Relaxed structures: Pnma SrIn2O4(001) on Pm-3m SrTiO3(110)

2 cells of SrIn2O4(001) on 3 of SrTiO3(110), with [010] along [1-11]; the film is strained by +3.2% and −2.8% in the plane and −0.2% along its normal. The learned potential PET-MAD placed the film on the substrate, for up to three pairs of terminations. DFT then relaxed up to 6 Å on each side of the interface, with the rest of the substrate held and the rest of the film rigid, and the same atoms of each slab alone.

The interface (32 In, 127 O, 37 Sr and 21 Ti atoms), relaxed in r2SCAN+rVV10:
217
Lattice="3.902 5.5182 0 -7.804 5.5182 0 0 0 56" pbc="T T F"
O -5.85 4.438 7.231
O -1.948 4.438 7.231
O 1.954 4.438 7.231
O 0.002 2.602 8.136
O -3.9 8.12 8.136
O 0.002 8.12 8.136
Sr 0.002 0.075 8.313
Ti -1.95 3.034 8.259
Ti 1.952 3.034 8.259
Sr -3.901 5.593 8.313
Sr 0.001 5.593 8.313
Ti -1.95 8.552 8.259
O -5.852 6.721 9.549
O -1.95 6.721 9.549
O 1.952 6.721 9.549
O -1.952 3.964 9.809
O 1.951 3.964 9.809
O -1.952 9.482 9.809
O -3.902 5.501 11.044
O 0 5.502 11.044
Ti -5.851 5.583 11.037
Ti -1.949 5.583 11.037
Ti 1.953 5.583 11.037
O -3.902 11.02 11.044
Sr -3.901 2.793 11.083
Sr 0.001 2.793 11.083
Sr -3.901 8.312 11.083
O -1.951 1.38 12.429
O -5.853 4.139 12.429
O -1.951 4.139 12.429
O 1.951 4.139 12.429
O -5.853 6.898 12.429
O -1.951 6.898 12.429
Sr 0 0 13.809
O -3.902 2.759 13.809
Ti -1.951 2.759 13.809
O 0 2.759 13.809
Ti 1.951 2.759 13.809
Sr -3.902 5.518 13.809
Sr 0 5.518 13.809
O -3.902 8.277 13.809
Ti -1.951 8.277 13.809
O -1.951 1.38 15.188
O -5.853 4.139 15.188
O -1.951 4.139 15.188
O 1.951 4.139 15.188
O -5.853 6.898 15.188
O -1.951 6.898 15.188
O 0 0 16.568
Sr -3.902 2.759 16.568
Sr 0 2.759 16.568
Ti -5.853 5.518 16.568
O -3.902 5.518 16.568
Ti -1.951 5.518 16.568
O 0 5.518 16.568
Ti 1.951 5.518 16.568
Sr -3.902 8.277 16.568
O -1.951 1.38 17.948
O -5.853 4.139 17.948
O -1.951 4.139 17.948
O 1.951 4.139 17.948
O -5.853 6.898 17.948
O -1.951 6.898 17.948
Sr 0 0 19.327
O -3.902 2.759 19.327
Ti -1.951 2.759 19.327
O 0 2.759 19.327
Ti 1.951 2.759 19.327
Sr -3.902 5.518 19.327
Sr 0 5.518 19.327
O -3.902 8.277 19.327
Ti -1.951 8.277 19.327
O -5.849 4.164 20.645
O -1.928 4.185 20.644
O 1.909 4.161 20.678
O -5.835 6.904 20.733
O -1.956 1.415 20.755
O -1.971 6.919 20.774
Sr 0.034 2.748 21.977
O 3.872 5.484 22.026
Sr -3.902 8.234 22.029
Sr -3.902 2.778 22.078
O -3.904 5.43 22.136
Ti -5.854 5.492 22.113
Ti -1.912 5.503 22.134
O 0.01 5.579 22.114
Ti 1.949 5.571 22.082
O -1.78 3.909 23.28
O -2.098 9.493 23.332
O 1.918 3.972 23.378
O -5.93 6.8 23.535
O -2.003 6.775 23.629
O 2.023 6.762 23.594
Sr 3.883 5.522 24.642
O -3.869 2.858 24.72
Sr -3.872 5.472 24.758
Ti -1.904 2.909 24.942
Ti 1.904 2.938 24.884
Sr 0.045 5.776 24.953
Ti -1.855 8.364 24.966
O -4.176 7.911 25.301
O 0.141 2.361 25.499
O -1.729 4.405 25.72
O -6.106 4.381 25.884
O 2.006 4.475 25.953
O -1.616 7.344 26.584
O -2.343 1.868 26.991
O -3.763 4.872 27.071
Sr -3.656 8.842 27.603
Sr -5.619 6.08 27.741
In -0.399 2.545 27.879
O -0.343 4.628 27.903
In 1.609 5.277 27.936
In -4.026 2.997 27.957
In -2.103 5.699 27.994
O -0.205 0.292 28.169
O 1.798 2.923 28.295
O -5.667 4.061 29.09
O -3.604 6.852 29.098
O -0.701 6.951 29.385
O -2.709 4.023 29.5
O -0.355 2.396 30.048
O 1.668 5.219 30.072
In -0.142 0.232 30.449
In 1.802 2.982 30.448
In -4.223 5.169 30.502
In -2.29 7.964 30.494
Sr -0.727 4.798 30.854
Sr -2.69 2.032 30.991
O -5.917 6.371 31.085
O -3.986 9.148 31.128
O -4.781 3.501 31.747
O -2.789 6.245 31.717
O -0.859 0.736 32.443
O 1.092 3.495 32.443
O -2.007 3.617 33.017
O -0.056 6.376 33.017
Sr -6.596 4.793 33.202
Sr -4.645 7.552 33.202
In -0.342 2.439 33.705
In -4.032 2.979 33.681
In 1.609 5.198 33.705
In -2.081 5.738 33.681
O -4.244 5.195 34.074
O -2.293 7.955 34.074
O -6.575 6.858 34.723
O -4.624 9.617 34.723
O -1.663 1.301 35.167
O 0.288 4.06 35.167
O -3.995 2.964 35.816
O -2.044 5.723 35.816
In -0.093 0.204 36.185
In 1.858 2.963 36.185
In -4.207 5.178 36.208
In -2.256 7.938 36.208
Sr -1.642 3.37 36.69
Sr 0.309 6.129 36.69
O -6.233 4.541 36.872
O -4.282 7.3 36.872
O 0.425 1.907 37.447
O 2.376 4.666 37.447
O -3.478 4.666 38.191
O -1.527 7.425 38.191
O -2.332 1.783 38.765
O -0.381 4.542 38.765
Sr -5.543 6.13 38.947
Sr -3.592 8.89 38.947
In -0.305 2.419 39.431
In 1.646 5.178 39.431
In -3.996 2.962 39.453
In -2.045 5.721 39.453
O -0.093 0.205 39.822
O 1.858 2.964 39.822
O -5.565 4.063 40.47
O -3.614 6.822 40.47
O -2.672 4.1 40.915
O -0.721 6.859 40.915
O -0.342 2.434 41.564
O 1.609 5.193 41.564
In -4.243 5.199 41.932
In -2.292 7.958 41.932
In -0.129 0.22 41.956
In 1.821 2.979 41.956
Sr -2.694 2.03 42.436
Sr -0.744 4.789 42.436
O -5.907 6.376 42.622
O -3.956 9.135 42.622
O -4.761 3.497 43.193
O -2.81 6.256 43.193
O -0.872 0.744 43.9
O 1.079 3.503 43.9
O -2.021 3.627 44.534
O -0.07 6.386 44.534
Sr -6.62 4.813 44.708
Sr -4.669 7.572 44.708
In -0.321 2.425 45.165
In -4.019 2.971 45.199
In 1.63 5.184 45.165
In -2.068 5.731 45.199
O -4.204 5.173 45.527
O -2.253 7.932 45.527
O -6.584 6.856 46.182
O -4.633 9.615 46.182
O -1.775 1.386 46.538
O 0.176 4.145 46.538
O -4.103 3.031 47.508
O -2.152 5.79 47.508
In -4.437 5.341 47.6
In -2.486 8.101 47.6
In -0.184 0.264 47.797
In 1.766 3.023 47.797
Sr -1.649 3.366 47.983
Sr 0.302 6.125 47.983
O -6.278 4.574 48.176
O -4.327 7.333 48.176
O 0.151 2.098 48.76
O 2.102 4.857 48.76

The strained slab of Pnma SrIn2O4(001) alone (32 In, 64 O and 16 Sr atoms), relaxed in r2SCAN+rVV10:
112
Lattice="3.902 5.5182 0 -7.804 5.5182 0 0 0 35.84" pbc="T T F"
O -3.743 4.845 6.978
O -1.791 7.604 6.978
O -2.374 1.808 7.565
O -0.423 4.567 7.565
Sr -5.542 6.116 7.751
Sr -3.591 8.875 7.751
In -4.08 3.015 7.954
In -2.129 5.774 7.954
In -0.529 2.572 8.138
In 1.422 5.332 8.138
O -0.193 0.265 8.239
O 1.757 3.024 8.239
O -5.674 4.14 9.2
O -3.722 6.899 9.2
O -2.679 4.092 9.555
O -0.728 6.851 9.555
O -0.306 2.414 10.21
O 1.645 5.173 10.21
In -0.121 0.214 10.547
In 1.83 2.973 10.548
In -4.223 5.184 10.577
In -2.272 7.943 10.577
Sr -2.717 2.05 11.042
Sr -0.767 4.809 11.041
O -5.923 6.386 11.203
O -3.973 9.145 11.203
O -4.771 3.501 11.832
O -2.82 6.26 11.831
O -0.859 0.734 12.544
O 1.092 3.493 12.544
O -2.006 3.616 13.118
O -0.055 6.375 13.118
Sr -6.596 4.792 13.303
Sr -4.645 7.551 13.303
In -0.342 2.438 13.806
In -4.032 2.978 13.782
In 1.609 5.197 13.806
In -2.081 5.737 13.782
O -4.244 5.194 14.175
O -2.293 7.953 14.175
O -6.575 6.856 14.824
O -4.624 9.616 14.824
O -1.663 1.3 15.268
O 0.288 4.059 15.268
O -3.995 2.963 15.917
O -2.044 5.722 15.917
In -0.092 0.202 16.286
In 1.858 2.962 16.286
In -4.207 5.177 16.309
In -2.256 7.936 16.309
Sr -1.641 3.368 16.79
Sr 0.31 6.128 16.79
O -6.233 4.54 16.973
O -4.282 7.299 16.973
O 0.425 1.906 17.548
O 2.376 4.665 17.548
O -3.478 4.664 18.292
O -1.527 7.423 18.292
O -2.331 1.782 18.866
O -0.38 4.541 18.866
Sr -5.543 6.129 19.048
Sr -3.592 8.888 19.048
In -0.305 2.418 19.532
In 1.646 5.177 19.532
In -3.995 2.961 19.553
In -2.044 5.72 19.553
O -0.093 0.203 19.922
O 1.858 2.962 19.922
O -5.565 4.061 20.571
O -3.614 6.821 20.571
O -2.672 4.098 21.016
O -0.721 6.858 21.016
O -0.342 2.432 21.665
O 1.609 5.191 21.665
In -4.242 5.198 22.034
In -2.291 7.957 22.034
In -0.129 0.218 22.057
In 1.822 2.978 22.057
Sr -2.694 2.029 22.537
Sr -0.743 4.788 22.537
O -5.907 6.374 22.723
O -3.956 9.133 22.723
O -4.76 3.495 23.294
O -2.809 6.254 23.294
O -0.871 0.743 24.001
O 1.08 3.502 24.001
O -2.02 3.626 24.635
O -0.069 6.385 24.635
Sr -6.619 4.812 24.809
Sr -4.668 7.571 24.809
In -0.321 2.424 25.266
In -4.018 2.97 25.3
In 1.63 5.183 25.266
In -2.067 5.729 25.3
O -4.203 5.171 25.628
O -2.252 7.93 25.628
O -6.583 6.854 26.283
O -4.633 9.613 26.283
O -1.775 1.385 26.639
O 0.176 4.144 26.639
O -4.103 3.03 27.609
O -2.152 5.789 27.609
In -4.436 5.34 27.701
In -2.485 8.099 27.701
In -0.184 0.263 27.898
In 1.767 3.022 27.898
Sr -1.649 3.365 28.084
Sr 0.302 6.124 28.084
O -6.278 4.573 28.277
O -4.327 7.332 28.277
O 0.151 2.097 28.861
O 2.103 4.856 28.861
